Relaxed structures from a DFT study of a free-standing (-101) film of 4 cation layers cut from monoclinic (P21/c) HfO2; bare

They can include metastable forms, forms that only their symmetry keeps from distorting, and reference structures, such as a clean host or a free molecule. Many lattices were held, and may come from another functional. Learned potentials proposed many of the starting structures, and made any amorphous part.

A film (8 Hf and 16 O atoms), relaxed in r2SCAN+rVV10:
24
Lattice="5.1829 0 0 0 6.6928 0 0 0 21.1" pbc="T T F"
O 2.741 4.496 7.004
O 1.333 1.037 7.517
O 3.847 1.313 7.869
Hf 2.649 6.289 7.854
Hf 2.434 2.81 8.048
O 0.509 3.109 8.703
O 1.216 5.77 9.203
Hf 0.154 1.063 9.391
O 3.888 6.117 9.532
O 3.053 3.734 9.703
O 2.117 1.394 10.118
Hf 4.988 4.357 10.064
O 4.71 2.309 10.987
Hf 2.395 6.044 11.039
O 0.457 6.661 11.397
O 1.299 4.281 11.57
Hf 2.747 2.643 11.71
O 3.808 4.627 11.898
O 3.1 0.596 12.402
Hf 5.027 0.897 13.053
O 1.256 2.394 13.232
Hf 0.059 4.11 13.247
O 3.925 2.669 13.585
O 0.154 5.904 14.096
